Relaxed structures: I4/mcm Pt3Ge(112) on Pnma YFeO3(001)

1 cell of Pt3Ge(112) on 1 of YFeO3(001), with [11-1] along [100]; the film is strained by +0.1% and −3.0% in the plane and +3.1% along its normal. The learned potential PET-MAD placed the film on the substrate, for up to three pairs of terminations. DFT then relaxed up to 6 Å on each side of the interface, with the rest of the substrate held and the rest of the film rigid, and the same atoms of each slab alone.

The interface (18 Fe, 10 Ge, 54 O, 30 Pt and 18 Y atoms), relaxed in r2SCAN+rVV10:
130
Lattice="5.5883 0 0 0 7.5678 0 0 0 51.2" pbc="T T F"
O 1.863 0.179 6.696
O 1.863 3.605 6.696
O 0.154 5.675 7.149
Y 2.989 1.895 7.458
Y 2.457 5.678 7.516
Fe 0.194 3.8 7.59
Fe 0.194 7.552 7.593
O 5.286 1.894 7.761
O 3.95 4.162 8.522
O 3.953 7.188 8.521
O 1.101 4.125 9.256
O 1.102 7.222 9.257
O 2.586 1.892 9.594
Y 5.206 5.674 9.978
Fe 2.824 3.789 10.146
Fe 2.825 7.564 10.146
Y 0.389 1.892 10.253
O 3.023 5.676 10.687
O 4.485 0.44 11.172
O 4.484 3.344 11.172
O 1.701 0.429 11.748
O 1.701 3.355 11.748
O 0.217 5.676 12.175
Y 3.186 1.892 12.658
Fe 0 0 12.757
Fe 0 3.784 12.757
Y 2.402 5.676 12.856
O 5.371 1.892 13.338
O 3.887 4.213 13.766
O 3.887 7.139 13.766
O 1.093 4.213 14.374
O 1.093 7.139 14.374
O 2.577 1.892 14.802
Y 5.196 5.676 15.284
Fe 2.794 0 15.383
Fe 2.794 3.784 15.383
Y 0.392 1.892 15.482
O 3.011 5.676 15.965
O 4.496 0.429 16.392
O 4.496 3.355 16.392
O 1.701 0.429 17.001
O 1.701 3.355 17.001
O 0.217 5.676 17.428
Y 3.186 1.892 17.911
Fe 0 0 18.01
Fe 0 3.784 18.01
Y 2.402 5.676 18.109
O 5.371 1.892 18.591
O 3.887 4.213 19.019
O 3.887 7.139 19.019
O 1.093 4.213 19.627
O 1.093 7.139 19.627
O 2.577 1.892 20.055
Y 5.196 5.676 20.537
Fe 2.794 0 20.636
Fe 2.794 3.784 20.636
Y 0.392 1.892 20.736
O 3.011 5.676 21.218
O 4.496 0.429 21.645
O 4.496 3.355 21.645
O 1.701 0.429 22.254
O 1.701 3.355 22.254
O 0.217 5.676 22.681
Y 3.186 1.892 23.164
Fe 0 0 23.263
Fe 0 3.784 23.263
Y 2.402 5.676 23.362
O 5.371 1.892 23.844
O 3.873 4.208 24.226
O 3.881 7.14 24.246
O 1.124 4.211 24.859
O 1.11 7.145 24.896
O 2.575 1.873 25.327
Y 5.192 5.652 25.768
Fe 2.806 0.013 25.873
Fe 2.808 3.758 25.897
Y 0.394 1.906 25.984
O 2.991 5.675 26.437
O 4.587 3.491 26.685
O 4.563 0.278 26.752
O 1.68 3.317 27.511
O 1.777 0.368 27.678
O 0.262 5.69 28.005
Fe 5.503 0.048 28.372
Fe 5.518 3.763 28.404
Y 2.423 5.761 28.541
Y 2.995 1.937 28.808
O 5.277 1.88 28.795
O 3.719 4.077 29.084
O 3.949 7.257 29.563
Pt 0.669 3.871 30.887
Pt 3.401 4.437 31.112
Ge 4.507 6.574 31.202
Pt 2.258 1.914 31.579
Pt 1.302 6.338 31.659
Ge 4.608 2.38 32.052
Pt 3.345 0.048 33.116
Pt 0.408 0.723 33.286
Pt 0.168 4.356 33.452
Pt 2.928 4.862 33.639
Ge 1.618 2.634 34.42
Pt 4.035 2.468 34.526
Ge 1.738 6.572 34.891
Pt 4.891 6.332 35.018
Pt 0.4 1.136 36.138
Pt 3.166 0.553 36.226
Pt 0.395 3.954 36.23
Pt 3.193 4.487 36.313
Pt 1.318 6.3 37.399
Ge 4.461 6.3 37.504
Ge 4.626 2.516 37.769
Pt 2.182 2.517 37.874
Pt 3.114 0.152 39.075
Pt 0.321 0.721 39.072
Pt 0.323 4.312 39.076
Pt 3.118 4.88 39.075
Pt 4.062 2.485 40.243
Ge 1.586 2.461 40.421
Ge 1.781 6.4 40.701
Pt 4.935 6.312 40.81
Pt 2.936 4.471 41.732
Pt 0.165 3.917 41.845
Pt 3.132 0.587 41.98
Pt 0.268 1.146 42.252
Pt 1.464 6.45 43.222
Ge 4.63 6.639 43.325
Pt 2.228 2.526 43.575
Ge 4.589 2.655 43.775
Pt 3.365 4.905 44.354
Pt 0.516 4.362 44.518

The slab of Pnma YFeO3(001) alone (18 Fe, 54 O and 18 Y atoms), relaxed in r2SCAN+rVV10:
90
Lattice="5.5883 0 0 0 7.5678 0 0 0 35.84" pbc="T T F"
O 1.863 0.179 6.611
O 1.863 3.605 6.612
O 0.154 5.675 7.064
Y 2.989 1.895 7.373
Y 2.457 5.678 7.431
Fe 0.194 3.8 7.506
Fe 0.194 7.552 7.508
O 5.286 1.894 7.676
O 3.95 4.162 8.437
O 3.953 7.188 8.437
O 1.101 4.125 9.172
O 1.102 7.222 9.172
O 2.586 1.892 9.509
Y 5.206 5.674 9.894
Fe 2.824 3.789 10.062
Fe 2.825 7.564 10.061
Y 0.389 1.892 10.168
O 3.023 5.676 10.602
O 4.485 0.44 11.087
O 4.484 3.344 11.088
O 1.701 0.429 11.663
O 1.701 3.355 11.663
O 0.217 5.676 12.091
Y 3.186 1.892 12.573
Fe 0 0 12.672
Fe 0 3.784 12.672
Y 2.402 5.676 12.771
O 5.371 1.892 13.254
O 3.887 4.213 13.681
O 3.887 7.139 13.681
O 1.093 4.213 14.29
O 1.093 7.139 14.29
O 2.577 1.892 14.717
Y 5.196 5.676 15.2
Fe 2.794 0 15.299
Fe 2.794 3.784 15.299
Y 0.392 1.892 15.398
O 3.011 5.676 15.88
O 4.496 0.429 16.308
O 4.496 3.355 16.308
O 1.701 0.429 16.916
O 1.701 3.355 16.916
O 0.217 5.676 17.344
Y 3.186 1.892 17.826
Fe 0 0 17.925
Fe 0 3.784 17.925
Y 2.402 5.676 18.024
O 5.371 1.892 18.507
O 3.887 4.213 18.934
O 3.887 7.139 18.934
O 1.093 4.213 19.543
O 1.093 7.139 19.543
O 2.577 1.892 19.97
Y 5.196 5.676 20.453
Fe 2.794 0 20.552
Fe 2.794 3.784 20.552
Y 0.392 1.892 20.651
O 3.011 5.676 21.133
O 4.496 0.429 21.561
O 4.496 3.355 21.561
O 1.701 0.429 22.169
O 1.701 3.355 22.169
O 0.217 5.676 22.597
Y 3.186 1.892 23.079
Fe 0 0 23.178
Fe 0 3.784 23.178
Y 2.402 5.676 23.277
O 5.371 1.892 23.76
O 3.888 4.226 24.178
O 3.889 7.125 24.178
O 1.103 4.235 24.787
O 1.103 7.116 24.787
O 2.571 1.892 25.226
Y 5.206 5.676 25.709
Fe 2.767 0.007 25.793
Fe 2.767 3.776 25.793
Y 0.403 1.891 25.943
O 3.038 5.676 26.376
O 4.512 0.359 26.7
O 4.511 3.423 26.7
O 1.661 0.402 27.418
O 1.661 3.381 27.417
O 0.299 5.676 28.165
Fe 5.395 0.023 28.384
Y 3.129 1.892 28.421
Fe 5.395 3.76 28.383
Y 2.572 5.676 28.482
O 5.447 1.892 28.811
O 3.7 3.957 29.244
O 3.701 7.395 29.244

The strained slab of I4/mcm Pt3Ge(112) alone (10 Ge and 30 Pt atoms), relaxed in r2SCAN+rVV10:
40
Lattice="5.5883 0 0 0 7.5678 0 0 0 26.88" pbc="T T F"
Pt 0.197 3.67 6.68
Pt 2.87 4.126 6.683
Pt 1.827 1.623 6.998
Ge 4.465 5.864 7.283
Pt 1.258 6.222 7.383
Ge 4.122 2.156 7.594
Pt 3.34 0.01 8.599
Pt 0.423 0.662 9.041
Pt 0.216 4.366 9.221
Pt 2.96 4.867 9.315
Pt 4.046 2.459 10.105
Ge 1.614 2.556 10.115
Ge 1.724 6.584 10.528
Pt 4.843 6.358 10.717
Pt 3.113 0.573 11.885
Pt 0.328 1.133 11.852
Pt 0.404 3.956 11.923
Pt 3.197 4.469 11.987
Pt 1.283 6.31 13.073
Ge 4.426 6.31 13.177
Ge 4.59 2.526 13.442
Pt 2.147 2.527 13.547
Pt 3.079 0.163 14.749
Pt 0.285 0.731 14.745
Pt 0.288 4.322 14.75
Pt 3.083 4.89 14.748
Pt 4.026 2.495 15.917
Ge 1.55 2.471 16.095
Ge 1.746 6.41 16.374
Pt 4.899 6.322 16.483
Pt 2.9 4.481 17.406
Pt 0.13 3.927 17.518
Pt 3.097 0.597 17.653
Pt 0.233 1.156 17.926
Pt 1.428 6.46 18.896
Ge 4.594 6.649 18.998
Pt 2.192 2.536 19.248
Ge 4.553 2.666 19.448
Pt 3.329 4.915 20.027
Pt 0.481 4.372 20.192

The interface (18 Fe, 10 Ge, 54 O, 30 Pt and 18 Y atoms), relaxed in r2SCAN+rVV10:
130
Lattice="5.5883 0 0 0 7.5678 0 0 0 51.2" pbc="T T F"
O 1.863 0.179 6.66
O 1.863 3.605 6.661
O 0.154 5.675 7.113
Y 2.989 1.895 7.422
Y 2.457 5.678 7.48
Fe 0.194 3.8 7.555
Fe 0.194 7.552 7.557
O 5.286 1.894 7.726
O 3.95 4.162 8.486
O 3.953 7.188 8.486
O 1.101 4.125 9.221
O 1.102 7.222 9.222
O 2.586 1.892 9.558
Y 5.206 5.674 9.943
Fe 2.824 3.789 10.111
Fe 2.825 7.564 10.11
Y 0.389 1.892 10.218
O 3.023 5.676 10.651
O 4.485 0.44 11.136
O 4.484 3.344 11.137
O 1.701 0.429 11.712
O 1.701 3.355 11.712
O 0.217 5.676 12.14
Y 3.186 1.892 12.622
Fe 0 0 12.721
Fe 0 3.784 12.721
Y 2.402 5.676 12.82
O 5.371 1.892 13.303
O 3.887 4.213 13.73
O 3.887 7.139 13.73
O 1.093 4.213 14.339
O 1.093 7.139 14.339
O 2.577 1.892 14.766
Y 5.196 5.676 15.249
Fe 2.794 0 15.348
Fe 2.794 3.784 15.348
Y 0.392 1.892 15.447
O 3.011 5.676 15.929
O 4.496 0.429 16.357
O 4.496 3.355 16.357
O 1.701 0.429 16.965
O 1.701 3.355 16.965
O 0.217 5.676 17.393
Y 3.186 1.892 17.875
Fe 0 0 17.974
Fe 0 3.784 17.974
Y 2.402 5.676 18.073
O 5.371 1.892 18.556
O 3.887 4.213 18.983
O 3.887 7.139 18.983
O 1.093 4.213 19.592
O 1.093 7.139 19.592
O 2.577 1.892 20.02
Y 5.196 5.676 20.502
Fe 2.794 0 20.601
Fe 2.794 3.784 20.601
Y 0.392 1.892 20.7
O 3.011 5.676 21.182
O 4.496 0.429 21.61
O 4.496 3.355 21.61
O 1.701 0.429 22.218
O 1.701 3.355 22.218
O 0.217 5.676 22.646
Y 3.186 1.892 23.128
Fe 0 0 23.227
Fe 0 3.784 23.227
Y 2.402 5.676 23.327
O 5.371 1.892 23.809
O 3.882 4.216 24.203
O 3.872 7.139 24.196
O 1.127 4.206 24.84
O 1.128 7.134 24.839
O 2.578 1.895 25.305
Y 5.195 5.667 25.739
Fe 2.79 0.02 25.848
Fe 2.841 3.772 25.861
Y 0.391 1.95 25.951
O 2.984 5.69 26.444
O 4.583 0.273 26.624
O 4.608 3.551 26.688
O 1.734 3.389 27.537
O 1.721 0.427 27.602
O 0.246 5.717 28.011
Fe 5.45 0.056 28.266
Fe 5.583 3.747 28.429
Y 2.4 5.684 28.54
O 5.207 1.878 28.689
Y 2.908 1.965 28.835
O 3.814 4.094 29.266
O 3.749 7.333 29.342
Pt 1.107 3.804 30.976
Ge 4.297 3.948 31.043
Ge 4.041 7.516 31.147
Pt 3.033 2.035 31.949
Pt 0.214 1.445 32.157
Pt 2.931 5.582 32.217
Pt 0.154 6.102 32.173
Pt 4.876 3.772 33.545
Ge 1.696 3.705 33.553
Ge 1.468 0.001 33.714
Pt 3.917 0.039 33.852
Pt 0.223 1.749 35.122
Pt 3.017 2.335 35.094
Pt 2.998 5.219 35.1
Pt 0.212 5.82 35.11
Pt 2.071 7.564 36.297
Ge 4.499 7.566 36.4
Ge 4.334 3.782 36.665
Pt 1.19 3.783 36.77
Pt 0.258 1.418 37.971
Pt 3.051 1.987 37.968
Pt 3.048 5.577 37.972
Pt 0.254 6.145 37.971
Ge 1.734 3.783 39.242
Pt 4.91 3.782 39.171
Ge 1.593 7.565 39.538
Pt 4.029 7.566 39.665
Pt 3.048 2.358 40.749
Pt 3.049 5.205 40.753
Pt 0.279 1.747 40.866
Pt 0.28 5.82 40.862
Pt 2.252 0.001 42.012
Ge 4.646 3.781 42.151
Ge 4.657 0.002 42.552
Pt 1.528 3.782 42.608
Pt 3.476 2.007 43.507
Pt 3.48 5.563 43.506
Pt 0.701 1.438 43.678
Pt 0.699 6.127 43.67
Pt 5.233 3.784 44.534

The strained slab of I4/mcm Pt3Ge(112) alone (10 Ge and 30 Pt atoms), relaxed in r2SCAN+rVV10:
40
Lattice="5.5883 0 0 0 7.5678 0 0 0 26.88" pbc="T T F"
Ge 4.109 0.005 6.721
Ge 4.345 3.789 6.676
Pt 1.231 3.789 6.904
Pt 3.046 1.979 7.768
Pt 3.047 5.599 7.767
Pt 0.236 1.452 7.851
Pt 0.237 6.127 7.851
Pt 4.805 3.789 9.177
Ge 1.639 3.791 9.333
Ge 1.539 0.006 9.366
Pt 3.972 0.005 9.479
Pt 0.248 1.758 10.768
Pt 3.042 2.327 10.757
Pt 3.045 5.251 10.759
Pt 0.249 5.819 10.767
Pt 2.095 0.004 11.949
Ge 4.524 0.004 12.057
Ge 4.359 3.788 12.322
Pt 1.215 3.789 12.427
Pt 0.282 1.425 13.628
Pt 3.076 1.993 13.625
Pt 3.073 5.584 13.629
Pt 0.279 6.152 13.628
Pt 4.934 3.788 14.828
Ge 1.759 3.789 14.899
Ge 1.617 0.003 15.195
Pt 4.053 0.005 15.323
Pt 3.073 2.364 16.407
Pt 3.074 5.211 16.41
Pt 0.304 1.753 16.523
Pt 0.305 5.827 16.519
Pt 2.276 0.007 17.67
Ge 4.671 3.788 17.809
Ge 4.682 0.009 18.209
Pt 1.553 3.789 18.266
Pt 3.501 2.013 19.165
Pt 3.505 5.569 19.163
Pt 0.726 1.445 19.335
Pt 0.724 6.134 19.328
Pt 5.258 3.791 20.191

The interface (18 Fe, 10 Ge, 54 O, 30 Pt and 18 Y atoms), relaxed in r2SCAN+rVV10:
130
Lattice="5.5883 0 0 0 7.5678 0 0 0 51.2" pbc="T T F"
O 1.863 0.179 6.607
O 1.863 3.605 6.608
O 0.154 5.675 7.06
Y 2.989 1.895 7.369
Y 2.457 5.678 7.427
Fe 0.194 3.8 7.502
Fe 0.194 7.552 7.504
O 5.286 1.894 7.672
O 3.95 4.162 8.433
O 3.953 7.188 8.433
O 1.101 4.125 9.168
O 1.102 7.222 9.168
O 2.586 1.892 9.505
Y 5.206 5.674 9.89
Fe 2.824 3.789 10.058
Fe 2.825 7.564 10.057
Y 0.389 1.892 10.164
O 3.023 5.676 10.598
O 4.485 0.44 11.083
O 4.484 3.344 11.084
O 1.701 0.429 11.659
O 1.701 3.355 11.659
O 0.217 5.676 12.087
Y 3.186 1.892 12.569
Fe 0 0 12.668
Fe 0 3.784 12.668
Y 2.402 5.676 12.767
O 5.371 1.892 13.25
O 3.887 4.213 13.677
O 3.887 7.139 13.677
O 1.093 4.213 14.286
O 1.093 7.139 14.286
O 2.577 1.892 14.713
Y 5.196 5.676 15.196
Fe 2.794 0 15.295
Fe 2.794 3.784 15.295
Y 0.392 1.892 15.394
O 3.011 5.676 15.876
O 4.496 0.429 16.304
O 4.496 3.355 16.304
O 1.701 0.429 16.912
O 1.701 3.355 16.912
O 0.217 5.676 17.34
Y 3.186 1.892 17.822
Fe 0 0 17.921
Fe 0 3.784 17.921
Y 2.402 5.676 18.02
O 5.371 1.892 18.503
O 3.887 4.213 18.93
O 3.887 7.139 18.93
O 1.093 4.213 19.539
O 1.093 7.139 19.539
O 2.577 1.892 19.966
Y 5.196 5.676 20.449
Fe 2.794 0 20.548
Fe 2.794 3.784 20.548
Y 0.392 1.892 20.647
O 3.011 5.676 21.129
O 4.496 0.429 21.557
O 4.496 3.355 21.557
O 1.701 0.429 22.165
O 1.701 3.355 22.165
O 0.217 5.676 22.593
Y 3.186 1.892 23.075
Fe 0 0 23.174
Fe 0 3.784 23.174
Y 2.402 5.676 23.273
O 5.371 1.892 23.756
O 3.88 4.214 24.159
O 3.878 7.135 24.167
O 1.106 4.21 24.788
O 1.111 7.133 24.793
O 2.57 1.889 25.22
Y 5.178 5.675 25.671
Fe 2.775 0.031 25.827
Fe 2.813 3.744 25.803
Y 0.403 1.952 25.891
O 2.988 5.686 26.36
O 4.548 0.361 26.638
O 4.559 3.479 26.658
O 1.642 0.47 27.493
O 1.665 3.373 27.46
O 0.187 5.701 27.971
Fe 5.454 0.064 28.242
Fe 5.343 3.817 28.4
Y 2.354 5.495 28.421
Y 2.866 1.963 28.852
O 5.293 1.875 28.959
O 3.678 7.231 29.127
O 3.678 3.993 29.22
Pt 0.71 2.89 30.677
Ge 3.698 6.949 30.907
Pt 5.285 5.284 31.649
Pt 2.467 4.911 31.717
Pt 2.574 1.228 31.952
Pt 5.441 0.675 32.093
Pt 4.34 3.075 33.04
Ge 1.166 3.089 33.087
Ge 1.139 6.523 33.241
Pt 3.567 6.806 33.571
Pt 2.388 1.641 34.723
Pt 2.53 4.45 34.72
Pt 5.334 5.03 34.756
Pt 5.18 1.134 34.859
Pt 1.551 6.858 35.833
Ge 3.994 6.82 36.094
Ge 3.882 3.002 36.248
Pt 0.743 3.067 36.405
Pt 5.399 0.702 37.606
Pt 2.604 1.27 37.603
Pt 2.602 4.861 37.607
Pt 5.395 5.429 37.606
Pt 4.463 3.066 38.806
Ge 1.32 3.066 38.91
Ge 1.155 6.85 39.175
Pt 3.589 6.85 39.332
Pt 5.392 1.076 40.51
Pt 2.581 1.654 40.509
Pt 2.581 4.478 40.513
Pt 5.394 5.059 40.506
Ge 4.337 3.067 41.603
Pt 1.617 6.853 41.595
Ge 4.109 6.85 41.992
Pt 1.111 3.067 42.411
Pt 0.015 0.734 43.382
Pt 2.807 1.032 43.35
Pt 2.805 5.106 43.355
Pt 0.017 5.401 43.381
Pt 4.35 3.07 43.947
Ge 1.616 6.854 44.6

The strained slab of I4/mcm Pt3Ge(112) alone (10 Ge and 30 Pt atoms), relaxed in r2SCAN+rVV10:
40
Lattice="5.5883 0 0 0 7.5678 0 0 0 28" pbc="T T F"
Ge 3.606 6.852 7.082
Pt 0.852 3.067 7.696
Pt 5.244 0.725 8.261
Pt 2.438 1.06 8.285
Pt 2.438 5.075 8.285
Pt 5.244 5.41 8.26
Pt 4.121 3.067 9.173
Ge 1.151 6.851 9.636
Ge 0.865 3.067 10.038
Pt 3.635 6.851 10.08
Pt 5.385 1.095 11.111
Pt 2.616 1.652 11.086
Pt 2.616 4.482 11.087
Pt 5.384 5.039 11.11
Pt 1.578 6.85 12.239
Ge 3.978 6.851 12.578
Ge 3.916 3.067 12.668
Pt 0.78 3.067 12.782
Pt 5.436 0.702 13.983
Pt 2.642 1.271 13.98
Pt 2.639 4.861 13.985
Pt 5.432 5.429 13.983
Pt 4.5 3.066 15.183
Ge 1.357 3.066 15.288
Ge 1.192 6.85 15.553
Pt 3.626 6.85 15.71
Pt 5.429 1.076 16.887
Pt 2.618 1.655 16.887
Pt 2.618 4.478 16.891
Pt 5.431 5.059 16.883
Ge 4.374 3.067 17.98
Pt 1.654 6.853 17.972
Ge 4.146 6.85 18.369
Pt 1.148 3.068 18.788
Pt 2.844 1.033 19.728
Pt 2.842 5.106 19.733
Pt 0.052 0.734 19.759
Pt 0.053 5.401 19.758
Pt 4.387 3.071 20.325
Ge 1.653 6.855 20.977
